Relaxed structures: NbVS5

Sheets with different numbers of (100) layers were taken from layered NbVS5, stacked as in the bulk. Indices refer to the conventional cell of the ordered crystal (P21/m). Each sheet stands free in vacuum, and its atoms and in-plane lattice relaxed.

NbVS5 (P21/m), relaxed in r2SCAN+D3(BJ):
{"group": "P2_1/m", "cell": {"a": 8.737, "b": 3.313, "c": 9.769, "beta": 114.33}, "sites": [["Nb", "2e", 0.222, 0.75, 0.1383], ["S", "2e", 0.0075, 0.25, 0.1367], ["S", "2e", 0.1536, 0.25, 0.6617], ["S", "2e", 0.2531, 0.75, 0.4108], ["S", "2e", 0.3444, 0.25, 0.0189], ["S", "2e", 0.4588, 0.25, 0.249], ["V", "2e", 0.0501, 0.25, 0.4059]]}

NbVS5 (P21/m), relaxed in rVV10:
{"group": "P2_1/m", "cell": {"a": 8.832, "b": 3.353, "c": 9.909, "beta": 115.01}, "sites": [["Nb", "2e", 0.2247, 0.75, 0.1406], ["S", "2e", 0.0084, 0.25, 0.1371], ["S", "2e", 0.1556, 0.25, 0.6639], ["S", "2e", 0.256, 0.75, 0.4136], ["S", "2e", 0.3472, 0.25, 0.0216], ["S", "2e", 0.4638, 0.25, 0.254], ["V", "2e", 0.0513, 0.25, 0.407]]}

NbVS5 (P21/m), relaxed in r2SCAN+D3(BJ)-ATM:
{"group": "P2_1/m", "cell": {"a": 8.806, "b": 3.318, "c": 9.788, "beta": 114.08}, "sites": [["Nb", "2e", 0.2198, 0.75, 0.1375], ["S", "2e", 0.0072, 0.25, 0.1365], ["S", "2e", 0.1524, 0.25, 0.6606], ["S", "2e", 0.2502, 0.75, 0.4094], ["S", "2e", 0.3425, 0.25, 0.0187], ["S", "2e", 0.4542, 0.25, 0.2478], ["V", "2e", 0.0494, 0.25, 0.4056]]}

A sheet of NbVS5 (P21/m), 1 layer, relaxed in r2SCAN+D3(BJ):
14
Lattice="9.7313 0 0 0 3.3067 0 0 0 20.425" pbc="T T F"
S 0.851 0.827 6.576
S 8.697 0.827 7.364
S 3.106 2.48 8.2
Nb 0.552 2.48 8.439
S 5.887 0.827 8.978
V 3.763 0.827 9.817
S 1.302 0.827 10.159
S 8.43 2.48 10.266
V 5.969 2.48 10.608
S 3.845 2.48 11.447
Nb 9.179 0.827 11.986
S 6.626 0.827 12.225
S 1.034 2.48 13.061
S 8.881 2.48 13.849

A sheet of NbVS5 (P21/m), 1 layer, relaxed in rVV10:
14
Lattice="9.831 0 0 0 3.3424 0 0 0 20.425" pbc="T T F"
S 0.846 0.836 6.519
S 8.764 0.836 7.325
S 3.139 2.507 8.161
Nb 0.548 2.507 8.408
S 5.958 0.836 8.959
V 3.803 0.836 9.802
S 1.315 0.836 10.149
S 8.516 2.507 10.276
V 6.028 2.507 10.623
S 3.873 2.507 11.466
Nb 9.283 0.836 12.017
S 6.692 0.836 12.264
S 1.067 2.507 13.1
S 8.985 2.507 13.906

A sheet of NbVS5 (P21/m), 1 layer, relaxed in r2SCAN+D3(BJ)-ATM:
14
Lattice="9.7473 0 0 0 3.3107 0 0 0 20.425" pbc="T T F"
S 0.857 0.828 6.579
S 8.719 0.828 7.367
S 3.111 2.483 8.204
Nb 0.557 2.483 8.442
S 5.894 0.828 8.979
V 3.77 0.828 9.819
S 1.304 0.828 10.161
S 8.443 2.483 10.264
V 5.977 2.483 10.606
S 3.853 2.483 11.446
Nb 9.191 0.828 11.983
S 6.637 0.828 12.221
S 1.028 2.483 13.058
S 8.89 2.483 13.846

A sheet of NbVS5 (P21/m), 2 layers, relaxed in r2SCAN+D3(BJ):
28
Lattice="9.7473 0 0 0 3.3099 0 0 0 28.4303" pbc="T T F"
S 0.89 0.827 6.578
S 8.751 0.827 7.365
S 3.146 2.482 8.218
Nb 0.587 2.482 8.44
S 5.93 0.827 9.004
V 3.805 0.827 9.838
S 1.332 0.827 10.154
S 8.471 2.482 10.268
V 6.007 2.482 10.632
S 3.883 2.482 11.463
Nb 9.233 0.827 11.983
S 6.689 0.827 12.244
S 1.094 2.482 12.96
S 9.004 2.482 13.868
S 4.418 0.827 14.562
S 2.58 0.827 15.47
S 6.733 2.482 16.186
Nb 4.188 2.482 16.447
S 9.539 0.827 16.967
V 7.414 0.827 17.798
S 4.951 0.827 18.162
S 2.342 2.482 18.276
V 9.617 2.482 18.592
S 7.491 2.482 19.426
Nb 3.087 0.827 19.99
S 0.528 0.827 20.213
S 4.671 2.482 21.066
S 2.785 2.482 21.852

A sheet of NbVS5 (P21/m), 2 layers, relaxed in rVV10:
28
Lattice="9.8671 0 0 0 3.3481 0 0 0 28.4303" pbc="T T F"
S 0.857 0.837 6.503
S 8.81 0.837 7.308
S 3.153 2.511 8.157
Nb 0.555 2.511 8.391
S 5.979 0.837 8.958
V 3.822 0.837 9.8
S 1.317 0.837 10.126
S 8.543 2.511 10.256
V 6.046 2.511 10.619
S 3.893 2.511 11.458
Nb 9.32 0.837 11.994
S 6.738 0.837 12.256
S 1.09 2.511 12.977
S 9.089 2.511 13.909
S 4.498 0.837 14.522
S 2.63 0.837 15.453
S 6.848 2.511 16.174
Nb 4.267 2.511 16.436
S 9.694 0.837 16.972
V 7.541 0.837 17.811
S 5.044 0.837 18.174
S 2.403 2.511 18.304
V 9.765 2.511 18.631
S 7.608 2.511 19.472
Nb 3.164 0.837 20.039
S 0.567 0.837 20.273
S 4.777 2.511 21.123
S 2.863 2.511 21.927

A sheet of NbVS5 (P21/m), 2 layers, relaxed in r2SCAN+D3(BJ)-ATM:
28
Lattice="9.7677 0 0 0 3.3148 0 0 0 28.4303" pbc="T T F"
S 0.912 0.829 6.552
S 8.793 0.829 7.336
S 3.166 2.486 8.192
Nb 0.607 2.486 8.413
S 5.953 0.829 8.973
V 3.828 0.829 9.809
S 1.349 0.829 10.127
S 8.503 2.486 10.236
V 6.032 2.486 10.599
S 3.908 2.486 11.432
Nb 9.261 0.829 11.951
S 6.714 0.829 12.209
S 1.098 2.486 12.939
S 9.024 2.486 13.836
S 4.426 0.829 14.594
S 2.585 0.829 15.492
S 6.735 2.486 16.221
Nb 4.189 2.486 16.479
S 9.542 0.829 16.998
V 7.418 0.829 17.832
S 4.947 0.829 18.194
S 2.333 2.486 18.303
V 9.622 2.486 18.621
S 7.497 2.486 19.457
Nb 3.075 0.829 20.017
S 0.516 0.829 20.238
S 4.657 2.486 21.094
S 2.77 2.486 21.878
